Relaxed crystal structures

LiV3OF11 (P21), relaxed in r2SCAN+U+rVV10:
{"group": "P2_1", "cell": {"a": 5.307, "b": 4.958, "c": 14.49, "beta": 98.65}, "sites": [["Li", "2a", 0.214, 0, 0.5114], ["V", "2a", 0.0516, 0.2304, 0.6878], ["V", "2a", 0.2497, 0.6999, 0.9998], ["V", "2a", 0.4231, 0.2032, 0.3161], ["O", "2a", 0.1264, 0.0043, 0.2965], ["F", "2a", 0.0485, 0.3035, 0.5562], ["F", "2a", 0.0671, 0.3888, 1.0346], ["F", "2a", 0.1114, 0.0537, 0.7931], ["F", "2a", 0.2284, 0.571, 0.888], ["F", "2a", 0.2437, 0.5094, 0.3549], ["F", "2a", 0.2593, 0.907, 0.6409], ["F", "2a", 0.2697, 0.8258, 0.1121], ["F", "2a", 0.4133, 0.344, 0.2081], ["F", "2a", 0.3851, 0.4009, 0.7131], ["F", "2a", 0.4336, 0.01, -0.0339], ["F", "2a", 0.4665, 0.1087, 0.4406]]}

VOF2 (Pmma), relaxed in r2SCAN+U+rVV10:
{"group": "Pmma", "cell": {"a": 5.219, "b": 3.838, "c": 5.243}, "sites": [["V", "2e", 0.25, 0, 0.2226], ["O", "2a", 0, 0, 0], ["F", "2c", 0, 0, 0.5], ["F", "2f", 0.25, 0.5, 0.2608]]}

VF4 (I4/mmm), relaxed in r2SCAN+U+rVV10:
{"group": "I4/mmm", "cell": {"a": 3.835, "c": 7.966}, "sites": [["V", "2a", 0, 0, 0], ["F", "4c", 0, 0.5, 0], ["F", "4e", 0, 0, 0.2174]]}

LiV2OF7 (P-4c2), relaxed in r2SCAN+U+rVV10:
{"group": "P-4c2", "cell": {"a": 5.287, "c": 9.388}, "sites": [["Li", "2c", 0, 0, 0], ["V", "4e", 0.2391, 0.2391, 0.25], ["O", "2a", 0, 0, 0.25], ["F", "2b", 0.5, 0.5, 0.25], ["F", "4i", 0, 0.5, 0.2088], ["F", "8j", 0.1959, 0.2921, 0.4379]]}

LiV2OF7 (C2/m), relaxed in r2SCAN+U+rVV10:
{"group": "C2/m", "cell": {"a": 8.557, "b": 3.966, "c": 7.632, "beta": 116.56}, "sites": [["Li", "2b", 0, 0.5, 0], ["V", "4i", 0.0003, 0, 0.2443], ["O", "2a", 0, 0, 0], ["F", "2c", 0, 0, 0.5], ["F", "4i", 0.4954, 0, 0.242], ["F", "4i", 0.2251, 0, 0.3725], ["F", "4i", 0.7679, 0, 0.1426]]}

LiV4OF15 (Amm2), relaxed in r2SCAN+U+rVV10:
{"group": "Amm2", "cell": {"a": 7.793, "b": 7.7, "c": 7.825}, "sites": [["Li", "2a", 0, 0, 0.2618], ["V", "4d", 0, 0.2337, 0.0033], ["V", "2b", 0.5, 0, 0.2381], ["V", "2b", 0.5, 0, 0.7362], ["O", "2a", 0, 0, 1.0162], ["F", "2a", 0, 0, 0.4931], ["F", "4d", 0, 0.2458, 0.2543], ["F", "8f", 0.2224, 0.261, 0.0044], ["F", "2b", 0.5, 0, 0], ["F", "2b", 0.5, 0, 0.4956], ["F", "4e", 0.5, 0.2487, 0.2408], ["F", "4c", 0.2764, 0, 0.2524], ["F", "4c", 0.2805, 0, 0.7618]]}

LiV6OF23 (Cm), relaxed in r2SCAN+U+rVV10:
{"group": "Cm", "cell": {"a": 5.464, "b": 23.533, "c": 5.464, "beta": 90.53}, "sites": [["Li", "2a", 0.2617, 0, 0.7383], ["V", "2a", 0.2371, 0, 0.2305], ["V", "2a", 0.7695, 0, 0.763], ["V", "4b", 0.2447, 0.1657, 0.7551], ["V", "4b", 0.7441, 0.1653, 0.2556], ["O", "2a", 0.0148, 0, 0.9852], ["F", "2a", 0.4945, 0, 0.5055], ["F", "2a", 0.4998, 0, 0.9916], ["F", "2a", 0.0084, 0, 0.5002], ["F", "4b", 0.2644, 0.0737, 0.2565], ["F", "4b", 0.7435, 0.0737, 0.7356], ["F", "4b", 0.0008, 0.1661, -0.001], ["F", "4b", 0.4991, 0.1656, 0.5008], ["F", "4b", 0.4957, 0.1657, 0.0028], ["F", "4b", 0.9967, 0.1656, 0.5046], ["F", "4b", 0.2521, 0.0912, 0.7481], ["F", "4b", 0.76, 0.0924, 0.2401], ["F", "4b", 0.2549, 0.2389, 0.7444], ["F", "4b", 0.7566, 0.2388, 0.2442]]}

LiV6OF23 (P1), relaxed in r2SCAN+U+rVV10:
{"group": "P1", "cell": {"a": 5.295, "b": 14.445, "c": 4.998, "alpha": 90.2, "beta": 90.33, "gamma": 79.64}, "sites": [["Li", "1a", 0.2865, 0.1072, 0.7186], ["V", "1a", 0.2472, -0.0017, 0.2217], ["V", "1a", 0.7819, 0, 0.7523], ["V", "1a", 0.079, 0.3452, 0.7687], ["V", "1a", 0.5821, 0.3401, 0.2694], ["V", "1a", 0.4292, 0.6712, 0.7551], ["V", "1a", 0.9293, 0.6713, 0.255], ["O", "1a", 0.0601, 0.0304, 0.9204], ["F", "1a", 0.4616, -0.0229, 0.5584], ["F", "1a", 0.5384, 0.0368, 1.0523], ["F", "1a", -0.0418, -0.0303, 0.4246], ["F", "1a", 0.1628, 0.1155, 0.3713], ["F", "1a", 0.3544, 0.8804, 0.1582], ["F", "1a", 0.6508, 0.1178, 0.6466], ["F", "1a", 0.8147, 0.8858, 0.8649], ["F", "1a", 0.8744, 0.3724, 1.078], ["F", "1a", 0.2949, 0.3096, 0.4572], ["F", "1a", 0.3688, 0.3743, -0.0413], ["F", "1a", 0.794, 0.3087, 0.5814], ["F", "1a", 0.1704, 0.2264, 0.8721], ["F", "1a", 0.6667, 0.2271, 0.1463], ["F", "1a", 0.0047, 0.4569, 0.6419], ["F", "1a", 0.513, 0.4554, 0.3779], ["F", "1a", 0.1082, 0.7014, 0.9432], ["F", "1a", 0.7489, 0.6402, 0.5669], ["F", "1a", 0.61, 0.7018, 0.0688], ["F", "1a", 0.2516, 0.6387, 0.4436], ["F", "1a", 0.393, 0.7861, 0.6491], ["F", "1a", 0.9023, 0.7849, 0.3715], ["F", "1a", 0.4651, 0.5561, 0.8691], ["F", "1a", 0.9654, 0.5553, 0.1469]]}

LiVOF3 (P-1), relaxed in r2SCAN+U+rVV10:
{"group": "P-1", "cell": {"a": 5.403, "b": 5.441, "c": 8.522, "alpha": 109.29, "beta": 73.11, "gamma": 90.64}, "sites": [["Li", "1h", 0.5, 0.5, 0.5], ["Li", "2i", 0.4625, 0.7134, 0.2611], ["V", "2i", 0.2398, 0.7588, 0.9733], ["V", "1b", 0, 0, 0.5], ["O", "1a", 0, 0, 0], ["O", "2i", 0.3668, 0.6186, 0.7662], ["F", "1e", 0.5, 0.5, 0], ["F", "1d", 0.5, 0, 0], ["F", "1c", 0, 0.5, 0], ["F", "2i", 0.1623, 0.8576, 0.2396], ["F", "2i", 0.2921, 0.8015, 0.4961], ["F", "2i", 0.1986, 0.2768, 0.5073]]}
